Relaxed surfaces of ScSe2Ag (P3m1)

Miller indices refer to the conventional cell with roughly a = 4.0 Å, c = 6.8 Å. A slab's termination, or an adsorbate's site, needn't be the most stable one. Unless it was free, the lattice is the bulk crystal's, which may come from another functional.

A (01-11) slab (5 Ag, 5 Sc and 10 Se atoms), relaxed in r2SCAN with the first 6 atoms held:
20
Lattice="3.9521 0 0 -1.976 7.8362 0 0 0 28.3267" pbc="T T F"
Se 0 3.349 11.64
Ag 1.976 7.133 13.608
Se 1.976 1.175 13.964
Sc 0 3.078 14.308
Se 1.976 4.844 14.719
Ag 1.976 0.792 16.687
Se 0.002 6.077 7.545
Ag 1.978 4.323 8.305
Sc 1.98 7.753 8.443
Se 1.98 1.75 8.518
Ag 0.003 5.467 10.153
Se 1.974 7.387 10.959
Sc 1.976 1.574 11.302
Se -0.001 2.61 16.99
Sc 1.976 4.475 17.477
Se 0 6.279 17.59
Ag 0.005 2.315 19.934
Se 1.976 4.239 20.12
Sc 0.003 6.254 20.197
Se 1.979 7.788 20.887

A (11-20) slab (7 Ag, 7 Sc and 14 Se atoms), relaxed in r2SCAN with the first 12 atoms held:
28
Lattice="6.8452 0 0 0 7.0492 0 0 0 26.7562" pbc="T T F"
Sc 0 0.099 11.402
Se 2.282 1.508 11.402
Ag 2.282 4.052 11.402
Se 4.563 5.585 11.402
Sc 3.423 0.099 13.378
Se 5.704 1.508 13.378
Ag 5.704 4.052 13.378
Se 1.141 5.585 13.378
Sc 0 0.099 15.354
Se 2.282 1.508 15.354
Ag 2.282 4.052 15.354
Se 4.563 5.585 15.354
Se 4.618 5.825 7.252
Se 2.054 1.525 7.365
Sc 6.787 0.144 7.846
Ag 2.995 3.836 7.952
Ag 5.603 4.218 9.096
Sc 3.361 0.179 9.256
Se 1.168 5.543 9.397
Se 5.618 1.656 9.541
Se 5.618 1.656 17.215
Se 1.168 5.543 17.359
Sc 3.361 0.179 17.5
Ag 5.603 4.218 17.66
Ag 2.995 3.836 18.804
Sc 6.787 0.144 18.911
Se 2.054 1.525 19.391
Se 4.618 5.825 19.504

A (01-12) slab (6 Ag, 6 Sc and 12 Se atoms), relaxed in r2SCAN with the first 8 atoms held:
24
Lattice="3.9521 0 0 0 9.8259 0 0 0 27.8601" pbc="T T F"
Se 1.976 6.645 12.361
Sc 0 4.839 12.524
Se 1.976 2.924 12.794
Ag 0 1.029 13.044
Se 0 9.029 14.816
Sc 1.976 7.224 14.979
Se 0 5.308 15.249
Ag 1.976 3.413 15.499
Se 1.976 1.7 7.489
Se 1.976 7.889 7.577
Sc 0 9.804 7.944
Ag 0 6.476 8.731
Se 0 4.2 9.903
Sc 1.976 2.389 10.018
Ag 1.976 8.142 10.224
Se 0 0.415 10.48
Se 1.976 1.45 17.162
Sc 0 9.389 17.496
Ag 0 4.254 17.581
Se 1.976 7.51 17.649
Sc 1.976 2.212 19.645
Se 0 3.919 20.047
Ag 1.976 8.527 19.982
Se 0 0.363 20.313

A (01-13) slab (14 Ag, 14 Sc and 28 Se atoms), relaxed in r2SCAN with the first 20 atoms held:
56
Lattice="7.9041 0 0 -1.976 12.4547 0 0 0 28.4601" pbc="T T F"
Sc 1.976 2.877 12
Sc 5.928 2.877 12
Se 0 1.053 12.643
Se 3.952 1.053 12.643
Ag 0 11.699 13.261
Ag 3.952 11.699 13.261
Se 1.976 7.437 13.422
Se 5.928 7.437 13.422
Sc 0 5.699 13.938
Sc 3.952 5.699 13.938
Se 1.976 3.874 14.58
Se 5.928 3.874 14.58
Ag 0 2.066 15.199
Ag 3.952 2.066 15.199
Se 0 10.259 15.359
Se 3.952 10.259 15.359
Sc 1.976 8.521 15.875
Sc 5.928 8.521 15.875
Se 0 6.696 16.517
Se 3.952 6.696 16.517
Se 1.976 11.268 7.659
Se 5.925 11.351 7.671
Se 5.929 7.816 8.442
Se 1.973 7.652 8.534
Sc -0.029 9.759 8.46
Sc 3.978 9.751 8.459
Se 5.921 1.84 9.542
Se 1.978 1.936 9.501
Ag 1.977 4.83 9.465
Sc -0.021 0.164 10.001
Sc 3.97 0.15 9.979
Ag -0.14 6.741 9.985
Ag 4.091 6.744 9.983
Se 0.008 10.689 10.834
Se 3.939 10.66 10.844
Ag 1.972 8.582 11.065
Ag 5.932 8.704 11.113
Se -0.024 4.648 11.473
Se 3.968 4.65 11.472
Ag 4.769 4.191 17.099
Ag 1.663 4.412 17.129
Se -0.015 0.579 17.194
Se 3.939 0.585 17.216
Sc -0.017 11.419 18.001
Sc 3.943 11.411 17.998
Ag -0.511 8.152 18.519
Ag 4.421 8.168 18.529
Se 1.967 9.452 18.546
Se 5.895 3.711 19.318
Se 5.92 10.019 19.328
Sc -0.03 1.969 19.414
Sc 3.95 1.93 19.473
Se 1.947 3.715 19.503
Se 1.93 0.291 20.386
Se 5.944 0.296 20.397
Ag 1.961 11.143 20.515
